Relaxed structures: CuIn5S4Se4

One point defect at a time was put into CuIn5S4Se4: Se vacancy; Se-on-In antisite (next to 4 Se); In vacancy (next to 2 S and 2 Se). The perfect cell has 28 atoms. Its lattice was held, and the atoms relaxed.

CuIn5S4Se4 (P-42m), relaxed in r2SCAN:
{"group": "P-42m", "cell": {"a": 5.713, "c": 11.342}, "sites": [["Cu", "1a", 0, 0, 0], ["In", "1b", 0.5, 0.5, 0.5], ["In", "4m", 0, 0.5, 0.2263], ["S", "4n", 0.2469, 0.2469, 0.1035], ["Se", "4n", 0.2276, 0.2276, 0.623]]}

CuIn5S4Se4 (P-42m), relaxed in PBEsol:
{"group": "P-42m", "cell": {"a": 5.651, "c": 11.191}, "sites": [["Cu", "1a", 0, 0, 0], ["In", "1b", 0.5, 0.5, 0.5], ["In", "4m", 0, 0.5, 0.2261], ["S", "4n", 0.2505, 0.2505, 0.0993], ["Se", "4n", 0.2212, 0.2212, 0.6204]]}

A neutral Se vacancy in CuIn5S4Se4 (P-42m), 28-atom cell, relaxed in r2SCAN:
27
Lattice="-5.7133 5.7133 0 -5.7133 -5.7133 0 5.7133 0 11.3422" pbc="T T T"
Cu -5.764 -5.455 0.011
Cu -5.808 -0.096 0.168
S -7.334 1.307 1.224
S -4.532 4.362 1.198
S -4.239 -1.344 1.347
S -1.08 1.721 1.536
In -7.849 -1.182 1.7
In -5.792 2.7 2.542
In -2.677 0.103 2.594
In -5.075 -2.938 3.162
Se -7.006 -1.259 4.206
Se -1.279 -1.366 4.269
Se -4.348 1.306 4.272
In -3.215 -2.883 5.368
In -2.842 2.946 5.627
Se -1.578 -4.341 6.928
Se 1.235 -1.258 7.008
Se -4.492 -1.272 7.116
Se -1.312 1.426 7.124
In -0.136 -2.88 8.597
In -2.929 0.079 8.725
In 2.743 0.041 8.754
In -0.036 2.958 8.912
S -1.47 -1.398 10.099
S -4.356 1.559 10.083
S 1.306 1.366 10.249
S -1.453 4.494 10.23

A neutral Se vacancy in CuIn5S4Se4 (P-42m), 28-atom cell, relaxed in PBEsol:
27
Lattice="-5.6513 5.6513 0 -5.6513 -5.6513 0 5.6513 0 11.191" pbc="T T T"
Cu -5.721 -0.07 0.16
S -4.51 4.285 1.118
S -7.295 1.282 1.175
S -4.173 -1.338 1.279
S -1.065 1.72 1.495
In -7.77 -1.215 1.657
In -5.755 2.656 2.505
In -2.651 0.107 2.566
In -5.005 -2.889 3.123
Se -1.229 -1.321 4.246
Se -6.92 -1.209 4.161
Se -4.341 1.253 4.248
In -3.167 -2.841 5.312
In -2.811 2.908 5.556
Se -1.53 -4.348 6.799
Se 1.178 -1.22 6.885
Se -4.484 -1.214 7
Se -1.257 1.382 7.014
In -0.133 -2.872 8.482
In 2.697 0.034 8.64
In -2.893 0.079 8.619
In -0.035 2.935 8.81
S -1.445 -1.391 9.994
S -4.276 1.57 10.001
S -1.465 4.436 10.144
S 1.324 1.383 10.163
Cu -0.055 -5.388 11.183

A neutral Se-on-In antisite (next to 4 Se) in CuIn5S4Se4 (P-42m), 28-atom cell, spin-polarized, relaxed in r2SCAN:
{"group": "Imm2", "cell": {"a": 8.08, "b": 8.08, "c": 22.684}, "sites": [["Cu", "2a", 0, 0, 0.002], ["Cu", "2a", 0, 0, 0.5007], ["In", "2b", 0, 0.5, 0.753], ["In", "8e", 0.2393, 0.2486, 0.8912], ["In", "8e", 0.2485, 0.2537, 0.6152], ["S", "4c", 0.2444, 0, 0.5553], ["S", "4c", 0.2489, 0.5, 0.552], ["S", "4d", 0, 0.249, 0.4479], ["S", "4d", 0, 0.2582, 0.9577], ["Se", "2b", 0, 0.5, 0.2345], ["Se", "4c", 0.1597, 0, 0.8173], ["Se", "4c", 0.2307, 0, 0.3161], ["Se", "4d", 0, 0.2105, 0.1899], ["Se", "4d", 0, 0.2292, 0.6906]]}

A neutral Se-on-In antisite (next to 4 Se) in CuIn5S4Se4 (P-42m), 28-atom cell, spin-polarized, relaxed in PBEsol:
28
Lattice="-5.6513 5.6513 0 -5.6513 -5.6513 0 5.6513 0 11.191" pbc="T T T"
S -1.442 1.432 1.092
S -4.24 4.23 1.092
S -4.262 -1.399 1.155
S -7.071 1.41 1.155
In -5.689 -2.838 2.545
In -8.51 -0.017 2.546
In -2.823 0.027 2.545
In -5.645 2.849 2.546
Se -4.507 -4.486 4.273
Se -6.927 -1.255 4.255
Se -1.175 -1.154 4.273
Se -4.406 1.266 4.255
Se -2.842 -2.819 5.291
In -2.841 2.831 5.628
Se 1.251 -1.261 7.003
Se -4.744 -0.917 6.984
Se -6.59 0.928 6.985
Se -1.282 1.272 7.003
In 0.018 -2.892 8.698
In -2.913 0.039 8.697
In 2.882 -0.028 8.698
In -0.049 2.903 8.697
S -1.436 -1.415 10.035
S 1.405 1.426 10.035
S -4.201 1.471 10.214
S -1.481 4.191 10.214
Cu -0.016 0.006 11.178
Cu 5.636 0.005 11.183

A neutral In vacancy (next to 2 S and 2 Se) in CuIn5S4Se4 (P-42m), 28-atom cell, spin-polarized, relaxed in r2SCAN:
27
Lattice="-5.7133 5.7133 0 -5.7133 -5.7133 0 5.7133 0 11.3422" pbc="T T T"
Cu -5.604 -0.023 0.149
Cu -0.11 0.023 0.149
S -7.099 1.386 1.167
S -4.327 4.327 1.167
S -4.401 -1.421 1.285
S -1.313 1.421 1.285
In -2.857 0 2.538
In -5.713 2.857 2.599
In -8.57 0 2.681
Se -4.494 -4.248 4.036
Se -6.933 -1.465 4.036
Se -1.319 -1.312 4.281
Se -4.394 1.312 4.281
In -2.935 -2.954 5.563
In -2.778 2.954 5.563
Se -1.321 -4.417 7.066
Se -4.395 -1.345 7.083
Se 1.321 -1.297 7.066
Se -1.318 1.345 7.083
In 0 -2.857 8.743
In -2.857 0 8.757
In 2.857 0 8.764
In 0 2.857 8.789
S -1.382 -1.39 10.159
S -4.332 1.39 10.159
S 1.433 1.415 10.219
S -1.433 4.298 10.219

A neutral In vacancy (next to 2 S and 2 Se) in CuIn5S4Se4 (P-42m), 28-atom cell, spin-polarized, relaxed in PBEsol:
27
Lattice="-5.6513 5.6513 0 -5.6513 -5.6513 0 5.6513 0 11.191" pbc="T T T"
Cu -5.564 -0.04 0.133
Cu -0.087 0.04 0.133
S -7.04 1.39 1.114
S -4.262 4.261 1.114
S -4.362 -1.455 1.269
S -1.29 1.455 1.269
In -2.826 0 2.471
In -8.477 0 2.636
In -5.651 2.826 2.573
Se -4.494 -4.157 3.927
Se -6.809 -1.494 3.927
Se -1.273 -1.252 4.254
Se -4.378 1.252 4.254
In -2.914 -2.903 5.481
In -2.737 2.903 5.481
Se -1.288 -4.401 6.935
Se 1.288 -1.25 6.935
Se -4.394 -1.292 6.975
Se -1.258 1.292 6.975
In 0 -2.826 8.617
In -2.826 0 8.652
In 2.826 0 8.664
In 0 2.826 8.705
S -1.383 -1.403 10.075
S -4.268 1.403 10.075
S 1.438 1.408 10.154
S -1.438 4.243 10.154
